Relaxed surfaces of Ga8P8PoSe31 (P1)

Miller indices refer to the conventional cell with roughly a = 12.3 Å, b = 12.3 Å, c = 12.3 Å, alpha = 119.8°, beta = 90.2°, gamma = 119.8°. A slab's termination, or an adsorbate's site, needn't be the most stable one. Unless it was free, the lattice is the bulk crystal's, which may come from another functional.

A (1-11) slab (16 Ga, 16 P, 2 Po and 62 Se atoms), relaxed in r2SCAN+rVV10 with the first 48 atoms held:
96
Lattice="12.2391 0 0 -0.2449 12.3019 0 0 0 30.2546" pbc="T T F"
Po 10.592 10.621 11.434
Se 7.357 1.652 11.647
Se 7.233 7.805 11.624
Se 4.711 10.571 11.63
Se 1.274 1.677 11.672
Se 4.835 4.403 11.659
Se 10.986 4.384 11.716
Se 1.17 7.743 11.682
P 0.038 3.029 12.941
P 6.104 3.029 12.89
Ga -0.024 6.066 12.924
Ga 6.046 6.106 12.872
P -0.132 9.108 12.89
P 5.971 9.185 12.859
Ga -0.178 12.284 12.906
Ga 5.91 12.258 12.878
Se 4.924 1.601 14.144
Se 7.307 4.463 14.118
Se 4.782 7.755 14.101
Se 1.068 10.577 14.086
Se 7.169 10.603 14.107
Se 11.115 1.626 14.225
Se 1.26 4.446 14.156
Se 10.959 7.684 14.188
Se 4.398 4.901 16.029
Se 1.762 1.146 16.127
Se 7.867 1.13 16.101
Se 10.504 4.839 16.08
Se 7.737 7.348 16.072
Se 1.584 7.366 16.072
Se 4.296 10.974 16.068
Se 10.435 10.98 16.055
Ga -0.082 6.11 17.282
P 2.977 6.102 17.274
Ga 6.059 6.122 17.286
P 9.108 6.082 17.314
Ga -0.151 12.19 17.329
P 2.906 12.183 17.341
Ga 5.975 12.165 17.326
P 9.026 12.179 17.314
Se 1.582 4.841 18.485
Se 7.645 10.915 18.532
Se 4.569 1.059 18.611
Se 10.66 1.093 18.578
Se 7.665 4.872 18.559
Se 4.368 7.308 18.563
Se 10.507 7.3 18.566
Se 1.507 10.945 18.567
Se 4.152 11.229 7.102
Se 10.293 11.288 7.051
Se 1.638 1.387 7.234
Se 7.725 1.393 7.214
Se 4.425 4.791 7.242
Se 1.61 7.206 7.191
Se 7.76 7.225 7.214
Se 10.525 4.755 7.277
P 9.116 0.09 8.342
P 3.007 0.078 8.401
Ga 6.057 0.097 8.394
Ga 12.199 0.116 8.401
P 3.018 6.028 8.436
Ga -0.034 6.001 8.484
Ga 6.078 6.042 8.478
P 9.138 6.019 8.466
Se 7.491 11.069 9.508
Se 1.326 11.114 9.611
Se 4.41 1.225 9.726
Se 10.492 1.232 9.713
Se 1.648 4.814 9.727
Se 4.399 7.304 9.656
Se 10.544 7.262 9.691
Se 7.734 4.843 9.755
Po 4.664 4.411 20.395
Se 1.276 1.597 20.548
Se 7.476 1.568 20.506
Se 10.981 4.331 20.456
Se 7.347 7.774 20.495
Se 10.885 10.479 20.461
Se 1.153 7.723 20.555
Se 4.856 10.485 20.693
Ga -0.11 6.031 21.728
Ga -0.2 12.18 21.722
P 6.243 2.911 21.818
P -0.046 2.956 21.751
Ga 6.193 6.091 21.791
P -0.142 9.105 21.756
Ga 6.154 12.174 21.82
P 6.218 9.14 21.856
Se 10.972 1.517 22.92
Se 7.478 4.391 22.93
Se 10.858 7.69 22.938
Se 1.082 4.377 23.027
Se 1.02 10.53 22.999
Se 7.519 10.555 22.963
Se 5.235 1.476 23.186
Se 5.143 7.755 23.205

A (1-11) slab (16 Ga, 16 P, 2 Po and 62 Se atoms), relaxed in r2SCAN+rVV10 with the first 48 atoms held:
96
Lattice="12.2391 0 0 -0.2449 12.3019 0 0 0 30.3563" pbc="T T F"
Se 4.398 4.901 11.745
Se 1.762 1.146 11.843
Se 7.867 1.13 11.817
Se 10.504 4.839 11.796
Se 7.737 7.348 11.788
Se 1.584 7.366 11.788
Se 4.296 10.974 11.784
Se 10.435 10.98 11.771
Ga -0.082 6.11 12.998
P 2.977 6.102 12.99
Ga 6.059 6.122 13.002
P 9.108 6.082 13.03
Ga -0.151 12.19 13.045
Ga 5.975 12.165 13.042
P 9.026 12.179 13.03
P 2.906 12.183 13.057
Se 1.582 4.841 14.201
Se 7.645 10.915 14.248
Se 4.569 1.059 14.327
Se 10.66 1.093 14.294
Se 7.665 4.872 14.275
Se 4.368 7.308 14.279
Se 10.507 7.3 14.282
Se 1.507 10.945 14.283
Po 4.657 4.401 16.029
Se 1.298 1.585 16.22
Se 11.015 4.35 16.225
Se 1.176 7.734 16.242
Se 7.473 1.523 16.277
Se 7.333 7.758 16.267
Se 4.806 10.466 16.311
Se 10.894 10.485 16.254
P 6.172 2.888 17.485
P 0.035 2.965 17.454
Ga -0.025 6.037 17.473
Ga 6.126 6.064 17.501
P -0.076 9.111 17.486
P 6.097 9.111 17.536
Ga 6.035 12.148 17.52
Ga -0.135 12.187 17.468
Se 11.086 1.534 18.696
Se 1.234 4.382 18.702
Se 7.372 4.356 18.681
Se 10.983 7.682 18.739
Se 1.127 10.544 18.713
Se 5.024 1.464 18.783
Se 4.934 7.708 18.821
Se 7.319 10.528 18.752
Po 10.572 10.596 7.074
Se 4.845 10.548 7.334
Se 7.468 1.623 7.433
Se 1.318 1.688 7.421
Se 4.957 4.363 7.353
Se 11.014 4.378 7.409
Se 1.153 7.749 7.379
Se 7.317 7.775 7.391
P -0.162 9.117 8.531
P 0.051 3.034 8.635
P 6.18 3 8.61
Ga -0.037 6.073 8.638
Ga 6.104 6.077 8.616
P 6.041 9.154 8.581
Ga 5.994 12.229 8.639
Ga -0.231 12.296 8.556
Se 1.021 10.592 9.735
Se 4.957 1.58 9.841
Se 4.803 7.732 9.792
Se 10.923 7.713 9.849
Se 11.104 1.635 9.909
Se 7.337 4.436 9.885
Se 1.248 4.461 9.874
Se 7.2 10.559 9.891
Se 4.466 4.762 20.64
Se 10.568 4.776 20.645
Se 1.822 1.113 20.654
Se 7.925 1.134 20.685
Se 1.678 7.228 20.682
Se 7.791 7.243 20.707
Se 4.356 10.923 20.725
Se 10.464 10.968 20.698
Ga 0.006 5.976 21.888
P 3.067 5.967 21.912
Ga 6.129 5.973 21.899
P 9.185 5.986 21.931
Ga -0.1 12.213 21.9
P 2.959 12.193 21.93
Ga 6.021 12.199 21.917
P 9.08 12.219 21.943
Se 4.59 1.14 23.132
Se 10.729 1.157 23.135
Se 1.67 4.716 23.099
Se 7.796 4.739 23.132
Se 4.452 7.168 23.16
Se 10.591 7.181 23.165
Se 1.558 10.989 23.156
Se 7.695 11.005 23.181
